Relaxed point defects in Mg2SnGeP4 (I-4)

Each is one defect in a periodic cell, named by the atoms that it adds and removes. Nearby atoms may have rearranged, and its site needn't be the most stable one. Unless it was free, the lattice is the bulk crystal's, which may come from another functional.

Co in place of one Sn atom (CoGe6Mg12P24Sn5, charge -1, atomic moments summing to 3.1 μB), relaxed in r2SCAN:
48
Lattice="2.9134 -8.7402 -5.5427 2.9134 8.7402 -5.5427 8.7402 -2.9134 5.5427" pbc="T T T"
Ge 8.708 -0.031 -8.262
Mg 5.852 -2.85 -8.235
Mg 5.805 2.853 -8.216
P 4.281 -4.454 -6.978
P 7.26 -1.201 -6.861
P 4.388 1.197 -6.862
Mg 8.681 -2.881 -5.573
Mg 2.963 2.885 -5.584
Sn 5.818 -5.84 -5.538
Mg 2.955 -2.86 -5.496
Co 5.818 -0.012 -5.539
Mg 8.694 2.847 -5.507
Sn 5.824 5.826 -5.54
P 4.64 -1.446 -4.213
P 6.996 1.441 -4.228
P 4.466 -7.369 -4.061
P 7.18 -4.289 -4.086
P 13.014 -4.288 -4.084
P 10.301 -1.556 -4.107
P 4.439 4.31 -4.071
Mg 2.975 -0.034 -2.865
Mg 8.676 0.025 -2.883
Mg 8.741 -5.831 -2.773
Ge 5.797 -2.891 -2.797
Ge 5.833 2.884 -2.813
Mg 8.731 5.817 -2.779
Ge 11.688 -2.885 -2.734
P 10.292 -10.111 -1.455
P 10.288 -4.284 -1.455
P 1.39 -1.539 -1.476
P 7.201 -1.546 -1.474
P 4.441 1.55 -1.468
P 10.27 1.527 -1.488
P 7.175 4.274 -1.453
P 7.206 -7.38 -1.441
P 4.466 -4.281 -1.429
Sn 8.754 -8.741 0.007
Sn 8.736 -2.913 -0.024
Mg 0.017 -0.005 0.009
Mg 5.819 0 -0.016
Sn 8.747 2.914 -0.017
P 7.379 -4.474 1.437
P 10.109 -1.371 1.432
P 7.391 1.364 1.445
P 10.137 -7.209 1.473
P 4.266 -1.36 1.458
Ge 8.749 -5.837 2.766
Ge 8.758 -0.005 2.772

Co in place of one Sn atom (CoGe6Mg12P24Sn5, charge +1), loosely relaxed in r2SCAN:
48
Lattice="2.9134 -8.7402 -5.5427 2.9134 8.7402 -5.5427 8.7402 -2.9134 5.5427" pbc="T T T"
Mg 5.826 -2.896 -8.218
Ge 8.682 0.024 -8.231
Mg 5.863 2.901 -8.223
P 4.286 -4.471 -6.939
P 7.212 -1.175 -6.765
P 4.51 1.127 -6.818
Mg 2.957 2.888 -5.582
Mg 8.695 2.877 -5.552
Sn 5.818 -5.838 -5.5
Mg 2.96 -2.869 -5.49
Mg 8.761 -2.932 -5.539
Co 5.833 -0.024 -5.546
Sn 5.812 5.854 -5.524
P 4.721 -1.338 -4.257
P 6.933 1.334 -4.296
P 4.436 -7.376 -4.054
P 7.213 -4.286 -4.074
P 13.066 -4.335 -4.119
P 10.383 -1.589 -4.076
P 4.439 4.294 -4.081
Mg 8.726 -0.046 -2.874
Ge 5.897 -2.848 -2.784
Mg 2.946 0.015 -2.84
Ge 5.766 2.841 -2.803
Mg 8.737 5.807 -2.773
Mg 8.755 -5.835 -2.729
Ge 11.754 -2.986 -2.729
P 10.303 -10.115 -1.47
P 4.473 -4.192 -1.454
P 1.401 -1.551 -1.503
P 10.269 1.511 -1.52
P 7.186 4.202 -1.504
P 7.203 -7.393 -1.402
P 10.307 -4.274 -1.419
P 7.215 -1.506 -1.42
P 4.43 1.52 -1.421
Sn 8.796 -8.756 0.01
Sn 8.747 -2.906 0.009
Mg 0.025 -0.011 -0.024
Sn 8.745 2.867 -0.004
Mg 5.794 -0.01 0.068
P 7.371 -4.481 1.429
P 10.12 -1.353 1.432
P 10.15 -7.216 1.493
P 4.21 -1.369 1.539
P 7.383 1.366 1.478
Ge 8.746 -5.841 2.753
Ge 8.76 0.007 2.782

Co in place of one Sn atom (CoGe6Mg12P24Sn5, charge +3, atomic moments summing to 1.2 μB), relaxed in r2SCAN:
48
Lattice="2.9134 -8.7402 -5.5427 2.9134 8.7402 -5.5427 8.7402 -2.9134 5.5427" pbc="T T T"
Mg 5.819 -2.918 -8.229
Ge 8.674 0.063 -8.21
Mg 5.859 2.925 -8.22
P 4.271 -4.468 -6.942
P 7.189 -1.144 -6.764
P 4.494 1.118 -6.835
Mg 8.757 -2.956 -5.551
Co 5.813 -0.02 -5.554
Mg 8.704 2.902 -5.552
Sn 5.804 -5.838 -5.503
Mg 2.918 -2.871 -5.51
Sn 5.8 5.867 -5.524
P 4.745 -1.345 -4.277
P 6.899 1.339 -4.315
P 4.416 -7.374 -4.061
P 7.199 -4.284 -4.091
P 13.054 -4.327 -4.12
P 10.383 -1.593 -4.106
P 4.432 4.296 -4.093
Mg 2.908 -0.002 -2.878
Mg 8.741 -0.048 -2.899
Ge 5.898 -2.864 -2.776
Ge 5.744 2.835 -2.801
Mg 8.738 5.793 -2.786
Mg 8.747 -5.828 -2.739
Ge 11.729 -2.988 -2.741
P 10.252 1.529 -1.551
P 10.279 -10.09 -1.496
P 1.386 -1.54 -1.518
P 7.209 -1.486 -1.454
P 7.168 4.2 -1.526
P 7.204 -7.374 -1.391
P 10.291 -4.261 -1.428
P 4.468 -4.179 -1.447
P 4.397 1.505 -1.442
Mg 11.686 0.005 -0.068
Sn 8.797 -8.737 0.017
Sn 8.736 -2.891 -0.009
Sn 8.743 2.867 -0.017
Mg 5.8 -0.014 0.064
P 7.375 -4.46 1.42
P 10.112 -1.324 1.401
P 10.149 -7.207 1.5
P 4.177 -1.333 1.544
P 7.377 1.377 1.462
Ge 8.741 -5.832 2.742
Ge 8.762 0.017 2.772
Mg 8.753 -2.929 5.506

Co in place of one Sn atom (CoGe6Mg12P24Sn5, charge -3, atomic moments summing to 1.8 μB), relaxed in r2SCAN:
48
Lattice="2.9134 -8.7402 -5.5427 2.9134 8.7402 -5.5427 8.7402 -2.9134 5.5427" pbc="T T T"
Mg 5.84 -0.008 -11.055
Mg 5.879 -2.801 -8.227
Ge 8.69 -0.104 -8.232
Mg 5.776 2.787 -8.186
P 4.28 -4.448 -7.001
P 7.206 -1.179 -6.837
P 4.419 1.179 -6.801
Mg 8.63 -2.823 -5.6
Mg 3.004 2.861 -5.604
Sn 5.836 5.799 -5.556
Sn 5.809 -5.852 -5.55
Mg 2.942 -2.885 -5.485
Sn 11.627 0.004 -5.536
Mg 8.714 2.861 -5.497
Co 5.842 0.025 -5.444
P 4.591 -1.49 -4.252
P 7.072 1.506 -4.22
P 4.478 -7.384 -4.054
P 7.167 -4.295 -4.099
P 12.997 -4.271 -4.064
P 10.265 -1.543 -4.109
P 4.449 4.316 -4.06
Mg 3.016 -0.051 -2.9
Mg 8.649 0.05 -2.897
Mg 8.734 -5.829 -2.79
Ge 5.74 -2.893 -2.833
Ge 5.89 2.894 -2.825
Ge 11.669 2.898 -2.762
Mg 8.729 5.811 -2.779
Ge 11.696 -2.819 -2.688
P 7.207 -7.373 -1.464
P 10.281 -4.301 -1.463
P 7.192 -1.564 -1.496
P 1.399 -1.527 -1.472
P 10.278 1.516 -1.473
P 4.456 1.562 -1.485
P 10.28 -10.113 -1.446
P 4.462 -4.32 -1.443
P 7.168 4.308 -1.417
Sn 8.744 -2.915 -0.046
Mg 5.824 -0.008 -0.044
Sn 8.765 2.939 -0.024
P 7.403 -4.461 1.444
P 4.29 -1.383 1.424
P 10.112 -1.367 1.422
P 7.398 1.363 1.425
P 10.12 -7.234 1.481
Ge 8.756 -0.013 2.767

Co in place of one Sn atom (CoGe6Mg12P24Sn5, charge -2, atomic moments summing to 2.5 μB), relaxed in r2SCAN:
48
Lattice="2.9134 -8.7402 -5.5427 2.9134 8.7402 -5.5427 8.7402 -2.9134 5.5427" pbc="T T T"
Mg 5.84 -0.005 -11.063
Ge 8.703 -0.064 -8.253
Mg 5.876 -2.832 -8.229
Mg 5.788 2.835 -8.215
P 4.279 -4.448 -6.983
P 7.284 -1.228 -6.856
P 4.375 1.228 -6.852
Mg 8.68 -2.872 -5.579
Mg 2.967 2.876 -5.584
Sn 5.82 5.809 -5.551
Sn 5.821 -5.841 -5.545
Mg 2.957 -2.865 -5.483
Co 5.822 -0.002 -5.54
Sn 11.643 -0.003 -5.536
Mg 8.69 2.852 -5.498
P 4.607 -1.465 -4.22
P 7.031 1.464 -4.229
P 4.476 -7.375 -4.058
P 7.173 -4.29 -4.085
P 13.009 -4.281 -4.069
P 10.285 -1.554 -4.098
P 4.448 4.304 -4.065
Mg 2.994 -0.045 -2.872
Mg 8.654 0.043 -2.888
Mg 8.74 -5.826 -2.778
Ge 5.767 -2.883 -2.813
Ge 5.866 2.877 -2.82
Ge 11.66 2.897 -2.764
Mg 8.733 5.812 -2.787
Ge 11.696 -2.851 -2.717
P 7.202 -7.377 -1.454
P 10.294 -4.285 -1.46
P 1.385 -1.532 -1.471
P 7.192 -1.549 -1.48
P 10.269 1.517 -1.475
P 4.449 1.551 -1.472
P 10.283 -10.115 -1.448
P 4.464 -4.295 -1.439
P 7.18 4.286 -1.445
Sn 8.74 -2.909 -0.036
Mg 5.824 0.001 -0.021
Sn 8.757 2.928 -0.023
P 7.397 -4.472 1.434
P 4.271 -1.37 1.439
P 10.105 -1.371 1.439
P 7.401 1.368 1.442
P 10.119 -7.214 1.468
Ge 8.755 -0.009 2.779

Co in place of one Sn atom (CoGe6Mg12P24Sn5, atomic moments summing to 0.8 μB), loosely relaxed in r2SCAN:
48
Lattice="2.9134 -8.7402 -5.5427 2.9134 8.7402 -5.5427 8.7402 -2.9134 5.5427" pbc="T T T"
Mg 5.815 -2.885 -8.239
Ge 8.637 0.014 -8.217
Mg 5.843 2.876 -8.202
P 4.274 -4.485 -6.976
P 7.137 -1.191 -6.787
P 4.492 1.103 -6.809
Mg 2.974 2.882 -5.584
Sn 5.82 -5.843 -5.533
Mg 2.936 -2.911 -5.51
Mg 8.702 -2.877 -5.532
Co 5.836 0.018 -5.499
Mg 8.707 2.894 -5.522
P 4.657 -1.425 -4.339
P 6.978 1.434 -4.278
P 4.429 -7.363 -4.068
P 7.196 -4.297 -4.086
P 13.043 -4.323 -4.126
P 10.353 -1.573 -4.064
P 4.442 4.312 -4.084
Mg 3 0.005 -2.903
Mg 8.699 0.013 -2.886
Mg 8.736 -5.849 -2.756
Ge 5.848 -2.849 -2.834
Ge 5.818 2.891 -2.813
Mg 8.726 5.824 -2.777
Ge 11.735 -2.973 -2.728
P 10.291 -10.11 -1.471
P 4.47 -4.203 -1.454
P 1.418 -1.527 -1.522
P 7.191 -1.51 -1.461
P 4.45 1.543 -1.459
P 10.275 1.53 -1.505
P 7.169 4.273 -1.465
P 7.188 -7.39 -1.411
P 10.283 -4.296 -1.442
Sn 8.768 -8.755 0.011
Sn 2.896 -2.882 0.006
Sn 8.736 -2.9 -0.03
Mg 0.021 -0.01 -0.031
Mg 5.781 -0.008 0.038
Sn 8.731 2.894 -0.02
P 7.38 -4.455 1.429
P 10.115 -1.362 1.408
P 7.378 1.361 1.45
P 10.133 -7.23 1.501
P 4.195 -1.352 1.531
Ge 8.747 -5.825 2.754
Ge 8.753 -0.007 2.756

Co in place of one Sn atom (CoGe6Mg12P24Sn5, charge +2, atomic moments summing to 0.7 μB), relaxed in r2SCAN:
48
Lattice="2.9134 -8.7402 -5.5427 2.9134 8.7402 -5.5427 8.7402 -2.9134 5.5427" pbc="T T T"
Mg 5.828 -2.929 -8.217
Ge 8.698 0.046 -8.234
Mg 5.864 2.918 -8.213
P 4.283 -4.475 -6.933
P 7.211 -1.141 -6.76
P 4.498 1.118 -6.813
Mg 2.96 2.907 -5.583
Sn 5.813 -5.843 -5.494
Mg 8.778 -2.958 -5.54
Mg 2.933 -2.876 -5.497
Co 5.83 -0.026 -5.545
Mg 8.719 2.894 -5.544
P 4.748 -1.339 -4.258
P 6.92 1.338 -4.302
P 7.21 -4.284 -4.084
P 13.081 -4.329 -4.106
P 10.391 -1.588 -4.09
P 4.457 4.294 -4.083
P 4.426 -7.371 -4.042
Mg 8.754 -0.051 -2.872
Ge 5.909 -2.865 -2.768
Mg 2.927 0.015 -2.846
Ge 5.762 2.838 -2.783
Mg 8.743 5.813 -2.761
Mg 8.755 -5.834 -2.728
Ge 11.751 -2.989 -2.736
P 10.312 -10.114 -1.466
P 1.407 -1.546 -1.5
P 10.27 1.526 -1.522
P 7.201 4.193 -1.501
P 7.209 -7.387 -1.385
P 10.305 -4.264 -1.418
P 4.475 -4.19 -1.442
P 7.212 -1.49 -1.432
P 4.427 1.508 -1.417
Sn 8.812 -8.755 0.01
Sn 2.908 -2.871 0.026
Sn 8.748 -2.894 0.007
Mg 0.034 -0.009 -0.023
Sn 8.751 2.861 0.013
Mg 5.795 -0.015 0.08
P 7.376 -4.463 1.436
P 10.121 -1.34 1.421
P 10.149 -7.213 1.506
P 7.382 1.367 1.485
P 4.213 -1.365 1.555
Ge 8.75 -5.827 2.758
Ge 8.762 0.006 2.785
